Relaxed structures from a DFT study of interstitial H in amorphous In-W oxide (In:W = 5:1)

They can include metastable forms and reference structures, such as a clean host or a free molecule. Learned potentials proposed many of the starting structures, and made any amorphous part.

A periodic cell (HIn50O105W10, charge +1), relaxed in r2SCAN:
166
Lattice="13.1623 0 0 0 13.1623 0 0 0 13.1623" pbc="T T T"
O 11.605 8.707 0.025
O 1.768 7.263 0.181
O 0.915 10.132 0.204
In 9.572 7.431 0.424
O 0.393 13.131 0.422
O 11.162 5.977 0.555
O 3.324 12.056 0.555
O 8.64 11.904 0.681
In 4.524 2.554 0.879
In 7.296 10.119 0.931
O 6.254 0.762 1.233
O 3.4 4.492 1.154
O 8.142 5.867 1.18
W 12.335 9.802 1.24
O 2.266 1.991 1.311
W 5.479 6.806 1.267
O 6.725 8.075 1.312
O 11.085 0.579 1.615
In 1.306 3.945 1.575
O 4.03 7.556 1.896
In 4.919 12.485 1.906
In 2.016 11.208 1.996
O 12.477 3.674 2.083
O 5.648 10.568 2.129
O 13.045 8.53 2.25
O 10.808 10.223 2.2
O 7.511 3.242 2.341
In 1.894 7.627 2.287
O 5.711 5.415 2.412
In 11.699 5.708 2.541
O 0.021 11.27 2.511
In 9.606 12.132 2.522
W 8.254 4.818 2.617
O 0.83 5.904 2.617
O 10.096 7.33 2.587
H 0.21 0.107 2.754
In 11.743 2.068 2.989
O 4.635 2.299 2.95
O 9.955 4.378 3.067
O 2.404 9.465 3.092
O 8.244 10.323 3.087
O 3.196 12.666 3.145
In 6.915 1.437 3.266
O 0.28 0.804 3.437
In 2.379 1.484 3.361
In 4.087 4.309 3.403
O 8.817 0.575 3.596
O 2.061 3.575 3.608
In 9.784 9.002 3.649
O 5.945 12.775 3.884
O 7.656 5.559 4.116
In 6.407 10.663 4.071
O 3.201 6.091 4.304
O 10.621 11.826 4.336
O 12.141 5.333 4.552
In 12.645 11.393 4.572
In 1.073 5.224 4.691
O 11.08 2.177 4.913
O 6.744 2.411 5.089
In 2.653 9.771 5.106
O 4.526 10.752 5.221
O 1.512 11.613 5.173
In 4.277 12.84 5.184
In 10.064 0.399 5.386
O 2.827 1.152 5.438
In 10.715 4.209 5.398
O 12.399 9.407 5.392
O 4.536 4.306 5.546
O 0.994 7.262 5.53
O 4.146 8.243 5.555
In 6.843 4.41 5.738
O 9.468 8.804 5.676
W 4.183 6.496 5.881
O 7.038 9.803 5.95
O 8.901 4.277 6.22
O 5.925 6.298 6.257
O 12.25 12.784 6.266
O 1.427 4.03 6.36
W 13.152 8.28 6.619
In 1.249 13.145 6.558
In 3.218 2.952 6.753
O 5.725 12.575 6.788
In 6.845 1.47 6.894
O 1.635 9.413 6.893
O 8.729 0.583 6.953
O 11.857 7.089 6.997
W 8.567 9.516 7.054
In 5.383 10.428 7.199
O 4.735 1.603 7.438
O 3.225 6.369 7.355
O 11.359 4.071 7.466
O 9.712 10.853 7.485
O 3.488 12.064 7.713
O 1.492 1.654 7.794
In 0.08 3.233 7.752
O 6.995 3.502 7.758
In 11.816 11.707 8.031
O 12.353 9.728 8.064
In 9.128 3.821 8.221
O 8.484 8.226 8.231
O 7.264 10.668 8.341
O 0.778 12.14 8.461
W 4.804 0.033 8.564
O 3.691 3.952 8.6
O 0.508 7.801 8.577
O 4.184 9.434 8.554
In 2.279 10.456 8.58
In 8.518 12.477 8.67
In 11.674 5.836 8.771
O 6.628 0.471 8.893
In 5.717 4.524 9.039
O 10.525 12.961 8.98
O 0.5 4.868 9.071
O 9.558 5.631 9.148
In 2.414 5.631 9.167
O 5.957 6.528 9.264
O 3.544 0.851 9.56
O 12.677 2.26 9.585
O 11.115 7.752 9.695
In 1.11 0.652 9.752
W 12.517 8.794 9.771
O 5.093 11.832 9.912
O 9.699 2.911 9.988
In 7.94 6.965 10.015
In 4.784 8.079 10.122
In 10.934 1.305 10.29
O 1.19 9.922 10.276
O 5.609 3.144 10.548
In 6.803 10.592 10.501
O 7.529 4.663 10.566
O 3 7.077 10.605
O 11.718 10.292 10.599
In 3.641 2.656 10.667
O 6.716 8.605 10.728
O 8.477 11.763 10.771
O 2.646 4.455 10.961
O 11.882 5.145 10.962
O 12.619 0.004 11.108
In 0.318 3.675 11.064
O 1.647 2.026 11.243
In 9.847 4.793 11.239
O 0.147 7.844 11.206
O 2.14 12.358 11.248
O 7.441 1.516 11.515
O 3.922 9.491 11.601
O 9.142 6.706 11.69
In 0.27 11.331 11.661
W 7.184 3.292 11.801
In 2.054 8.669 11.823
In 4.052 11.529 11.791
O 10.27 0.231 12.102
In 9.939 10.993 12.107
O 4.143 1.405 12.372
O 6.15 11.393 12.476
O 12.114 2.19 12.596
O 8.772 3.636 12.617
In 2.963 5.667 12.567
In 12.74 6.423 12.568
O 5.027 6.394 12.74
In 7.384 13.116 12.75
In 2.205 0.702 12.834
O 0.833 4.756 12.831
O 8.879 9.361 12.977
W 11.856 0.51 13.066
O 6.086 3.642 13.148
O 11.711 11.434 13.136

A periodic cell (HIn50O105W10, charge +1), relaxed in HSE06:
166
Lattice="13.1623 0 0 0 13.1623 0 0 0 13.1623" pbc="T T T"
O 11.442 8.903 0.041
O 11.667 11.522 0.02
O 1.889 7.238 0.167
O 0.869 10.174 0.198
O 0.369 0.048 0.415
In 9.593 7.481 0.355
O 11.27 6.105 0.467
O 3.289 12.041 0.558
O 8.628 11.927 0.679
In 4.518 2.554 0.9
In 7.266 10.155 0.943
O 3.464 4.492 1.211
O 7.839 5.96 1.175
O 6.152 0.78 1.275
O 2.303 2.008 1.299
W 12.294 9.858 1.261
In 1.378 3.98 1.53
W 5.641 6.825 1.483
O 11.056 0.699 1.56
O 6.737 8.21 1.684
O 12.54 3.703 1.936
In 4.822 12.519 1.948
O 4.101 7.457 2.042
In 1.984 11.192 1.999
O 13.049 8.523 2.119
O 5.638 10.658 2.113
O 7.431 3.232 2.3
In 1.934 7.624 2.253
O 10.818 10.219 2.337
In 11.691 5.673 2.438
W 8.211 4.791 2.497
O 10.017 7.28 2.477
O 0.004 11.286 2.531
In 9.589 12.14 2.519
O 9.935 4.345 2.594
O 5.746 5.406 2.641
O 0.849 5.917 2.593
H 0.161 0.193 2.725
In 11.735 2.181 2.927
O 4.619 2.303 2.977
O 2.368 9.447 3.097
O 8.223 10.393 3.098
O 3.107 12.675 3.142
In 6.789 1.474 3.303
O 0.244 0.898 3.388
In 2.338 1.498 3.366
O 8.658 0.558 3.512
In 4.08 4.302 3.462
In 9.619 8.914 3.544
O 2.048 3.582 3.585
O 5.842 12.797 3.925
O 7.905 5.434 4.116
In 6.371 10.704 4.057
O 10.692 12.113 4.272
O 12.103 5.244 4.439
O 3.146 6.048 4.406
In 12.634 11.448 4.59
In 1.05 5.214 4.679
O 10.954 2.286 4.803
O 6.826 2.453 5.122
In 2.601 9.725 5.124
O 4.485 10.688 5.188
O 1.535 11.58 5.197
In 4.185 12.766 5.218
In 9.863 0.566 5.253
O 2.799 1.132 5.431
O 12.399 9.459 5.454
O 4.535 4.278 5.589
In 10.784 4.259 5.552
O 0.872 7.223 5.584
O 9.409 8.788 5.581
In 6.914 4.447 5.734
O 4.042 8.186 5.658
W 4.173 6.442 5.935
O 7.007 9.768 5.892
O 5.946 6.308 6.134
O 1.43 4.006 6.338
O 8.964 4.269 6.326
O 12.365 12.767 6.279
In 1.287 13.11 6.609
W 13.084 8.29 6.655
In 3.228 2.911 6.752
O 5.649 12.456 6.804
O 8.654 0.564 6.897
In 6.819 1.533 6.945
O 1.586 9.36 6.932
O 11.751 7.137 7.029
W 8.539 9.476 6.992
In 5.368 10.337 7.154
O 4.743 1.52 7.387
O 9.69 10.795 7.415
O 11.507 4.164 7.532
O 3.326 6.254 7.462
O 3.411 12.06 7.715
O 1.525 1.641 7.817
In 0.188 3.268 7.831
O 6.963 3.563 7.755
In 11.835 11.725 7.992
O 8.46 8.174 8.145
O 12.315 9.744 8.126
In 9.032 3.875 8.329
O 7.256 10.598 8.277
O 4.148 9.426 8.524
O 0.774 12.133 8.51
W 4.808 13.115 8.534
O 3.711 3.805 8.619
O 0.38 7.764 8.621
In 2.245 10.443 8.579
In 8.519 12.402 8.584
O 6.636 0.386 8.845
In 11.691 5.895 8.807
O 10.503 12.959 8.889
In 5.682 4.484 9.137
O 9.569 5.668 9.185
O 0.674 4.766 9.268
In 2.585 5.495 9.327
O 5.925 6.495 9.277
O 3.594 0.809 9.544
O 12.652 2.197 9.558
In 1.146 0.657 9.76
O 11.073 7.791 9.79
W 12.474 8.818 9.825
O 5.092 11.785 9.887
O 9.712 2.916 10
In 7.898 6.976 9.997
In 4.757 8.097 10.075
In 10.898 1.257 10.236
O 1.171 9.918 10.281
O 5.815 2.865 10.409
O 7.521 4.624 10.519
In 6.827 10.596 10.475
O 2.989 7.109 10.616
O 8.562 11.639 10.649
In 3.785 2.57 10.695
O 6.682 8.617 10.656
O 11.714 10.314 10.657
O 11.869 5.131 10.938
O 3.541 4.573 11.034
O 12.645 0.013 11.102
In 0.161 3.538 11.093
O 1.729 2.115 11.191
In 9.833 4.837 11.245
O 0.109 7.901 11.287
O 2.145 12.387 11.264
O 7.617 1.468 11.623
O 3.896 9.515 11.571
O 9.067 6.712 11.695
In 0.27 11.351 11.664
W 7.214 3.229 11.757
In 2.051 8.671 11.811
In 4.049 11.537 11.797
O 10.293 0.227 12.05
In 9.929 10.991 12.112
O 4.162 1.353 12.409
O 6.156 11.412 12.437
O 12.093 2.21 12.513
In 12.895 6.32 12.5
O 8.743 3.723 12.611
In 3.208 5.714 12.639
O 1.039 4.706 12.656
In 2.195 0.727 12.823
O 5.223 6.499 12.948
In 7.288 13.137 12.87
W 11.833 0.536 13.045
O 6.045 3.57 13.026
O 8.797 9.385 12.971

A periodic cell (HIn50O105W10, charge +1), relaxed in r2SCAN:
166
Lattice="13.1623 0 0 0 13.1623 0 0 0 13.1623" pbc="T T T"
O 1.871 7.227 0.13
O 11.614 11.54 0.114
O 0.822 10.102 0.163
O 0.47 13.022 0.347
O 11.295 6.09 0.417
In 9.543 7.41 0.363
O 3.289 12.04 0.494
O 8.586 11.802 0.716
In 4.577 2.496 0.868
In 7.104 10.053 0.878
O 7.828 5.9 1.13
O 6.227 0.689 1.239
O 3.541 4.463 1.154
O 2.301 1.96 1.273
W 12.197 9.823 1.291
In 1.467 3.973 1.475
W 5.65 6.765 1.503
O 11.403 0.865 1.717
O 6.764 8.138 1.798
O 12.642 3.663 1.926
In 1.919 11.236 1.893
In 4.814 12.483 1.92
O 12.957 8.396 2.003
O 4.098 7.413 2.05
O 5.551 10.567 2.134
In 1.928 7.644 2.214
O 7.486 3.128 2.26
W 8.267 4.707 2.432
In 11.74 5.612 2.38
O 9.994 4.292 2.476
O 9.988 7.131 2.472
O 10.743 10.091 2.459
O 13.113 11.155 2.49
O 0.887 5.905 2.555
In 9.319 11.929 2.618
O 5.771 5.336 2.651
O 4.662 2.232 2.947
H 11.464 12.948 2.994
O 2.284 9.479 3.075
O 3.075 12.61 3.119
In 12.145 2.248 3.246
O 8.148 10.262 3.234
In 2.337 1.445 3.345
In 6.823 1.399 3.3
In 4.124 4.239 3.459
O 2.098 3.571 3.552
In 9.502 8.704 3.574
O 11.043 12.457 3.745
O 8.628 0.338 3.755
O 5.826 12.735 3.892
O 0.404 0.997 4.124
O 7.984 5.348 4.067
In 6.256 10.611 4.096
O 12.137 5.162 4.386
O 3.174 6.031 4.382
In 12.662 11.316 4.542
In 1.093 5.208 4.633
O 10.947 2.384 4.907
O 6.879 2.436 5.089
In 2.548 9.737 5.114
O 4.422 10.705 5.24
O 1.437 11.591 5.255
In 4.231 12.792 5.271
In 10.054 0.576 5.356
O 2.912 1.177 5.405
O 12.284 9.425 5.408
O 0.819 7.209 5.542
O 4.595 4.269 5.582
In 10.745 4.395 5.586
O 4.012 8.213 5.62
O 9.349 8.724 5.618
In 6.917 4.443 5.714
W 4.198 6.466 5.898
O 5.985 6.36 6.032
O 6.93 9.722 5.967
In 0.963 0.276 6.17
O 11.947 12.703 6.159
O 1.47 4.066 6.328
O 8.939 4.428 6.383
W 13.003 8.25 6.623
In 3.252 2.907 6.713
O 5.766 12.483 6.785
In 6.882 1.496 6.908
O 11.635 7.112 6.93
O 1.511 9.32 6.916
O 8.757 0.592 6.959
W 8.491 9.458 7.027
In 5.309 10.367 7.233
O 4.791 1.525 7.386
O 9.651 10.803 7.393
O 3.38 6.255 7.451
O 11.497 4.216 7.551
O 1.45 1.651 7.668
O 6.967 3.535 7.738
O 3.56 11.975 7.721
In 0.179 3.319 7.792
In 11.784 11.72 8.002
O 12.264 9.725 8.107
O 8.439 8.171 8.209
O 0.709 12.204 8.276
In 9.027 3.873 8.363
O 7.251 10.605 8.35
O 4.06 9.403 8.547
In 2.151 10.529 8.502
W 4.853 13.134 8.533
O 3.7 3.754 8.594
O 0.218 7.655 8.597
In 8.5 12.418 8.645
In 11.724 5.947 8.818
O 6.683 0.419 8.874
O 10.475 12.889 9.023
In 5.679 4.459 9.135
O 9.605 5.67 9.21
O 5.903 6.489 9.233
O 0.715 4.752 9.262
In 2.622 5.479 9.296
O 3.555 0.788 9.485
O 12.644 2.194 9.51
In 1.127 0.639 9.636
O 10.946 7.859 9.817
W 12.379 8.847 9.833
O 5.154 11.808 9.922
O 9.728 2.905 10.043
In 7.882 6.929 10.005
In 4.722 8.08 10.071
O 1.097 9.942 10.218
In 10.921 1.239 10.312
O 5.857 2.795 10.367
O 7.533 4.61 10.472
In 6.84 10.547 10.519
In 3.81 2.554 10.649
O 2.94 7.089 10.628
O 6.657 8.565 10.696
O 11.645 10.349 10.682
O 8.513 11.707 10.844
O 11.926 5.15 10.931
O 3.714 4.592 10.973
O 12.631 0.021 11.065
O 1.761 2.098 11.102
In 0.194 3.523 11.054
O 2.134 12.366 11.155
In 9.896 4.83 11.262
O 0.042 7.929 11.274
O 7.683 1.433 11.591
O 3.881 9.485 11.589
W 7.256 3.194 11.718
O 9.056 6.676 11.696
In 0.252 11.382 11.696
In 4.03 11.525 11.735
In 1.996 8.703 11.779
O 10.326 0.379 12.247
In 9.931 10.849 12.199
O 4.192 1.315 12.359
In 12.975 6.314 12.507
O 6.114 11.332 12.475
O 12.306 2.218 12.568
O 8.768 3.722 12.606
O 1.137 4.692 12.595
In 3.25 5.721 12.579
In 2.205 0.724 12.743
In 7.355 13.037 12.768
O 5.264 6.509 12.938
O 6.08 3.536 12.992
O 8.668 9.283 12.967
W 11.916 0.576 13.153
O 11.269 8.984 13.158

A periodic cell (HIn50O105W10, charge +1), relaxed in HSE06:
166
Lattice="13.1623 0 0 0 13.1623 0 0 0 13.1623" pbc="T T T"
O 11.27 9.005 0.001
O 1.875 7.234 0.117
O 11.594 11.556 0.1
O 0.803 10.119 0.161
O 0.475 13.009 0.312
O 11.317 6.124 0.439
In 9.551 7.404 0.361
O 3.299 12.027 0.499
O 8.583 11.812 0.708
In 4.539 2.538 0.879
In 7.101 10.05 0.871
O 3.511 4.469 1.147
O 7.791 5.904 1.157
O 6.207 0.682 1.279
O 2.271 1.968 1.279
W 12.203 9.841 1.276
In 1.448 3.985 1.487
W 5.623 6.76 1.512
O 11.428 0.855 1.693
O 6.707 8.147 1.776
In 1.917 11.239 1.896
In 4.796 12.487 1.941
O 12.637 3.676 1.963
O 12.956 8.43 1.993
O 4.075 7.395 2.058
O 5.587 10.602 2.142
In 1.911 7.654 2.193
O 7.487 3.131 2.289
W 8.238 4.716 2.45
In 11.729 5.611 2.392
O 9.96 4.332 2.463
O 9.977 7.159 2.463
O 10.755 10.107 2.454
O 13.117 11.168 2.487
O 0.883 5.925 2.576
In 9.32 11.92 2.607
O 5.745 5.337 2.661
O 4.645 2.255 2.941
H 11.456 12.94 2.978
O 2.275 9.478 3.073
O 3.061 12.624 3.107
In 12.153 2.216 3.224
O 8.157 10.27 3.239
In 6.82 1.398 3.314
In 2.349 1.463 3.347
O 2.097 3.586 3.548
In 4.114 4.244 3.488
In 9.519 8.725 3.569
O 8.624 0.328 3.731
O 11.041 12.459 3.733
O 5.812 12.746 3.912
O 0.425 1.024 4.123
O 7.965 5.342 4.084
In 6.271 10.636 4.101
O 12.123 5.175 4.397
O 3.169 6.017 4.424
In 12.665 11.315 4.534
In 1.082 5.206 4.644
O 10.948 2.362 4.873
O 6.865 2.424 5.103
In 2.553 9.742 5.106
O 4.418 10.707 5.238
In 10.041 0.573 5.33
O 1.432 11.598 5.253
In 4.228 12.79 5.285
O 2.925 1.176 5.405
O 12.307 9.438 5.418
O 4.599 4.262 5.594
In 10.767 4.35 5.593
O 0.789 7.191 5.582
O 4.01 8.197 5.629
O 9.325 8.731 5.603
In 6.923 4.428 5.723
W 4.201 6.46 5.914
O 5.98 6.339 6.045
O 6.924 9.733 5.957
In 0.963 0.29 6.145
O 11.957 12.698 6.14
O 1.491 4.052 6.326
O 8.959 4.345 6.379
W 13 8.26 6.635
In 3.272 2.901 6.725
O 5.738 12.465 6.796
O 8.737 0.547 6.915
In 6.884 1.485 6.915
O 1.52 9.327 6.901
O 11.614 7.167 6.951
W 8.48 9.451 7.017
In 5.309 10.358 7.224
O 4.803 1.506 7.388
O 9.645 10.775 7.386
O 11.561 4.259 7.533
O 3.399 6.253 7.467
O 1.434 1.64 7.658
O 6.963 3.532 7.739
In 0.217 3.34 7.815
O 3.565 11.969 7.763
In 11.808 11.732 7.982
O 12.281 9.744 8.119
O 8.419 8.167 8.186
O 7.25 10.598 8.331
O 0.717 12.201 8.292
In 8.994 3.88 8.372
O 4.072 9.408 8.543
In 2.147 10.518 8.491
W 4.86 13.119 8.54
O 3.731 3.757 8.6
O 0.222 7.672 8.589
In 8.521 12.393 8.617
In 11.685 5.968 8.803
O 6.697 0.391 8.853
O 10.488 12.904 8.972
In 5.695 4.449 9.143
O 9.583 5.676 9.195
O 0.759 4.736 9.295
In 2.649 5.471 9.306
O 5.912 6.469 9.282
O 3.592 0.798 9.487
O 12.657 2.201 9.514
In 1.126 0.637 9.632
O 10.968 7.869 9.809
W 12.395 8.854 9.831
O 5.168 11.821 9.942
O 9.75 2.898 10.001
In 7.877 6.943 10.017
In 4.731 8.09 10.06
O 1.113 9.934 10.216
In 10.935 1.234 10.276
O 5.851 2.807 10.395
O 7.549 4.571 10.47
In 6.855 10.566 10.504
O 2.97 7.085 10.619
In 3.808 2.551 10.66
O 6.657 8.589 10.669
O 11.677 10.332 10.692
O 8.571 11.64 10.788
O 11.906 5.138 10.907
O 3.668 4.573 10.996
O 12.634 0.012 11.051
O 1.764 2.081 11.092
In 0.208 3.521 11.054
In 9.875 4.814 11.229
O 2.151 12.368 11.163
O 0.054 7.918 11.258
O 7.652 1.417 11.632
O 3.872 9.482 11.58
W 7.247 3.176 11.736
O 9.056 6.66 11.697
In 0.272 11.389 11.689
In 4.029 11.507 11.741
In 2.004 8.681 11.755
O 10.353 0.431 12.217
In 9.925 10.833 12.203
O 4.175 1.353 12.392
In 12.947 6.303 12.47
O 6.131 11.334 12.465
O 12.355 2.207 12.578
O 8.769 3.704 12.58
O 1.104 4.699 12.607
In 3.23 5.719 12.584
In 2.206 0.729 12.747
In 7.312 13.051 12.833
O 6.092 3.522 13.012
O 5.238 6.494 12.96
O 8.675 9.277 12.996
W 11.928 0.577 13.129

A periodic cell (HIn50O105W10, charge +1), relaxed in r2SCAN:
166
Lattice="13.1623 0 0 0 13.1623 0 0 0 13.1623" pbc="T T T"
O 11.678 11.296 0.057
O 1.794 7.26 0.19
O 11.885 8.502 0.21
O 0.957 10.108 0.209
In 9.471 7.342 0.412
O 0.38 13.042 0.36
O 11.089 5.885 0.521
O 3.344 12.063 0.523
O 8.658 11.893 0.655
In 4.532 2.536 0.873
In 7.301 10.122 0.89
O 3.38 4.43 1.113
O 7.94 5.852 1.113
O 6.255 0.754 1.207
W 12.284 9.9 1.239
O 2.219 1.92 1.345
W 5.545 6.773 1.251
O 6.746 8.104 1.299
O 11.12 0.548 1.61
In 1.299 3.891 1.552
O 4.082 7.522 1.857
In 2.065 11.154 1.939
In 4.911 12.499 1.903
O 12.497 3.542 2.143
O 5.65 10.581 2.101
O 10.783 10.132 2.24
In 1.943 7.561 2.292
O 7.495 3.271 2.39
O 5.672 5.39 2.432
In 11.691 5.577 2.474
O 9.917 7.218 2.534
O 12.974 8.463 2.511
O 0.067 11.084 2.49
In 9.562 12.157 2.519
W 8.2 4.866 2.605
O 0.825 5.849 2.56
O 4.675 2.281 2.931
O 9.899 4.43 3.033
In 11.995 1.854 3.104
O 2.401 9.423 3.086
O 8.229 10.348 3.08
O 3.176 12.615 3.128
In 6.839 1.464 3.272
In 2.244 1.388 3.394
In 4.057 4.259 3.395
H 13.032 8.807 3.421
O 8.688 0.524 3.617
O 2.049 3.523 3.596
In 9.632 8.889 3.578
O 0.323 0.634 3.831
O 5.897 12.778 3.878
O 7.622 5.608 4.11
In 6.383 10.679 4.051
O 10.721 12.009 4.236
O 3.157 6.069 4.255
O 12.118 5.36 4.505
In 12.768 11.746 4.471
In 1.05 5.202 4.649
O 11.01 2.2 4.874
O 6.728 2.441 5.101
In 2.652 9.769 5.103
O 4.538 10.734 5.236
In 4.236 12.811 5.183
In 10.688 4.216 5.331
O 12.53 9.528 5.349
O 1.601 11.633 5.252
In 9.985 0.458 5.352
O 2.873 1.181 5.454
O 4.511 4.321 5.531
O 0.96 7.287 5.461
O 4.126 8.215 5.465
O 9.481 8.805 5.627
In 6.837 4.438 5.737
W 4.153 6.481 5.842
O 7.051 9.822 5.929
O 8.895 4.322 6.198
O 1.413 4.044 6.336
O 5.892 6.304 6.256
O 12.255 12.874 6.304
In 1.24 0.08 6.535
W 0.007 8.336 6.569
In 3.213 2.978 6.753
O 5.726 12.619 6.777
In 6.835 1.493 6.896
O 1.68 9.374 6.917
O 8.741 0.645 6.981
O 11.836 7.178 6.953
W 8.586 9.53 7.006
In 5.404 10.467 7.206
O 3.181 6.395 7.309
O 11.356 4.105 7.419
O 9.717 10.883 7.41
O 4.741 1.649 7.487
In 0.064 3.253 7.733
O 3.527 12.076 7.73
O 1.516 1.711 7.811
O 7.006 3.523 7.754
In 11.836 11.728 7.98
O 12.369 9.759 8.084
In 9.149 3.826 8.187
O 8.507 8.253 8.2
O 7.285 10.687 8.32
O 0.803 12.173 8.446
W 4.81 0.068 8.569
O 3.692 3.995 8.597
O 0.488 7.788 8.562
O 4.206 9.457 8.552
In 2.288 10.49 8.569
In 11.676 5.884 8.712
In 8.518 12.492 8.652
O 6.639 0.484 8.896
In 5.726 4.532 9.041
O 0.491 4.891 9.035
O 10.527 12.902 9.015
O 9.566 5.641 9.117
In 2.402 5.667 9.145
O 5.968 6.541 9.245
O 3.541 0.861 9.58
O 12.677 2.266 9.578
In 1.118 0.667 9.748
O 11.105 7.782 9.687
W 12.535 8.787 9.765
O 5.112 11.855 9.922
O 9.718 2.903 9.956
In 7.952 6.971 9.969
In 4.797 8.088 10.109
In 10.943 1.29 10.263
O 1.203 9.919 10.263
O 7.538 4.654 10.544
In 6.798 10.598 10.469
O 5.591 3.168 10.565
O 3.021 7.076 10.601
In 3.621 2.68 10.665
O 6.739 8.612 10.715
O 11.738 10.259 10.701
O 8.465 11.779 10.757
O 2.59 4.468 10.944
O 11.885 5.17 10.931
In 0.333 3.72 11.032
O 12.609 13.149 11.114
In 9.861 4.785 11.201
O 0.17 7.814 11.178
O 2.154 12.363 11.23
O 1.627 2.035 11.255
O 7.46 1.516 11.502
O 3.93 9.487 11.592
O 9.142 6.7 11.65
In 0.316 11.327 11.658
W 7.192 3.291 11.793
In 2.06 8.662 11.826
In 4.066 11.524 11.772
In 9.932 10.984 12.038
O 10.302 0.18 12.11
O 4.124 1.422 12.363
O 6.173 11.37 12.463
O 12.123 2.208 12.632
O 8.785 3.645 12.594
In 2.961 5.659 12.566
In 12.702 6.436 12.58
O 5.053 6.348 12.74
In 7.381 13.11 12.735
In 2.2 0.695 12.831
O 0.797 4.764 12.839
O 8.962 9.347 13.002
W 11.868 0.536 13.064
O 6.112 3.615 13.156

A periodic cell (HIn50O105W10, charge +1), relaxed in HSE06:
166
Lattice="13.1623 0 0 0 13.1623 0 0 0 13.1623" pbc="T T T"
O 11.648 11.323 0.076
O 1.841 7.275 0.179
O 11.873 8.558 0.237
O 0.926 10.139 0.237
O 0.361 13.072 0.338
In 9.456 7.334 0.407
O 11.109 5.939 0.532
O 3.344 12.038 0.524
O 8.649 11.9 0.627
In 4.49 2.58 0.886
In 7.307 10.126 0.881
O 3.373 4.454 1.126
O 7.908 5.876 1.135
O 6.199 0.761 1.228
W 12.282 9.936 1.245
W 5.539 6.784 1.301
O 6.711 8.13 1.338
O 2.226 1.949 1.353
O 11.086 0.59 1.554
In 1.306 3.926 1.562
O 4.075 7.507 1.909
In 4.879 12.504 1.912
In 2.055 11.161 1.951
O 12.505 3.581 2.115
O 5.688 10.627 2.089
In 1.918 7.596 2.258
O 10.801 10.174 2.282
O 7.507 3.278 2.397
O 5.668 5.4 2.473
In 11.698 5.59 2.474
O 9.908 7.24 2.517
O 12.977 8.508 2.514
O 0.072 11.118 2.514
In 9.585 12.152 2.482
W 8.198 4.869 2.602
O 0.84 5.881 2.585
O 4.682 2.329 2.932
In 11.932 1.903 3.036
O 9.899 4.455 2.98
O 2.401 9.43 3.085
O 8.246 10.375 3.076
O 3.146 12.656 3.098
In 6.766 1.494 3.268
In 2.222 1.427 3.408
In 4.064 4.276 3.441
H 13.027 8.852 3.421
O 8.589 0.498 3.501
O 2.058 3.554 3.598
In 9.623 8.897 3.555
O 0.293 0.721 3.704
O 5.846 12.793 3.893
In 6.402 10.721 4.036
O 7.649 5.582 4.121
O 10.759 12.2 4.2
O 3.176 6.049 4.327
In 12.819 11.94 4.425
O 12.129 5.332 4.494
In 1.058 5.207 4.675
O 10.925 2.229 4.794
O 6.797 2.435 5.116
In 2.639 9.755 5.103
In 9.791 0.564 5.22
O 4.538 10.7 5.199
O 1.673 11.662 5.217
In 4.167 12.76 5.156
In 10.718 4.225 5.37
O 12.517 9.46 5.396
O 2.87 1.175 5.458
O 0.968 7.251 5.528
O 4.097 8.199 5.548
O 4.533 4.295 5.57
O 9.454 8.796 5.594
In 6.863 4.432 5.747
W 4.166 6.469 5.886
O 7.052 9.819 5.889
O 8.923 4.317 6.219
O 5.909 6.297 6.238
O 1.421 4.01 6.344
O 12.446 12.854 6.312
W 0.006 8.314 6.602
In 1.375 13.151 6.664
In 3.225 2.961 6.775
O 5.635 12.569 6.785
O 8.661 0.586 6.91
In 6.792 1.496 6.918
O 1.66 9.399 6.913
O 11.852 7.15 7.006
W 8.575 9.509 6.98
In 5.405 10.423 7.159
O 11.398 4.087 7.431
O 3.231 6.347 7.364
O 9.713 10.841 7.384
O 4.741 1.621 7.5
In 0.101 3.234 7.763
O 7.013 3.523 7.757
O 3.439 12.098 7.753
O 1.546 1.692 7.861
In 11.865 11.728 7.921
O 12.347 9.758 8.116
In 9.145 3.834 8.198
O 8.496 8.232 8.161
O 7.278 10.657 8.268
O 4.209 9.453 8.522
O 0.803 12.139 8.529
W 4.799 0.023 8.566
O 3.716 3.961 8.626
O 0.504 7.823 8.598
In 2.288 10.448 8.585
In 8.541 12.444 8.591
In 11.686 5.859 8.73
O 6.634 0.415 8.867
O 10.542 12.934 8.9
In 5.742 4.51 9.061
O 0.518 4.872 9.073
O 9.572 5.637 9.122
In 2.435 5.617 9.182
O 5.981 6.512 9.271
O 3.592 0.847 9.604
O 12.682 2.254 9.592
O 11.133 7.763 9.712
In 1.113 0.657 9.782
W 12.533 8.79 9.78
O 9.726 2.883 9.927
O 5.095 11.816 9.9
In 7.952 6.979 9.965
In 4.805 8.089 10.073
In 10.939 1.265 10.214
O 1.21 9.908 10.286
In 6.812 10.61 10.432
O 7.547 4.612 10.542
O 5.607 3.147 10.579
O 3.051 7.062 10.588
O 8.54 11.678 10.65
In 3.637 2.66 10.678
O 6.734 8.629 10.662
O 11.758 10.237 10.741
O 11.863 5.131 10.928
O 2.642 4.453 10.984
In 0.329 3.695 11.05
O 12.605 13.126 11.105
In 9.833 4.77 11.18
O 0.167 7.814 11.204
O 1.637 2.03 11.26
O 2.162 12.366 11.264
O 7.46 1.496 11.543
O 9.12 6.682 11.65
O 3.92 9.484 11.556
In 0.328 11.325 11.662
W 7.188 3.268 11.804
In 2.073 8.63 11.794
In 4.064 11.505 11.773
In 9.928 10.974 12.033
O 10.311 0.18 12.056
O 4.108 1.446 12.397
O 6.189 11.383 12.422
In 12.678 6.408 12.534
O 12.114 2.202 12.597
O 8.776 3.641 12.584
In 2.982 5.663 12.581
O 0.798 4.778 12.828
O 5.055 6.358 12.801
In 7.326 13.131 12.806
In 2.2 0.701 12.853
W 11.856 0.541 13.025
O 8.959 9.344 13.016
O 6.112 3.594 13.156
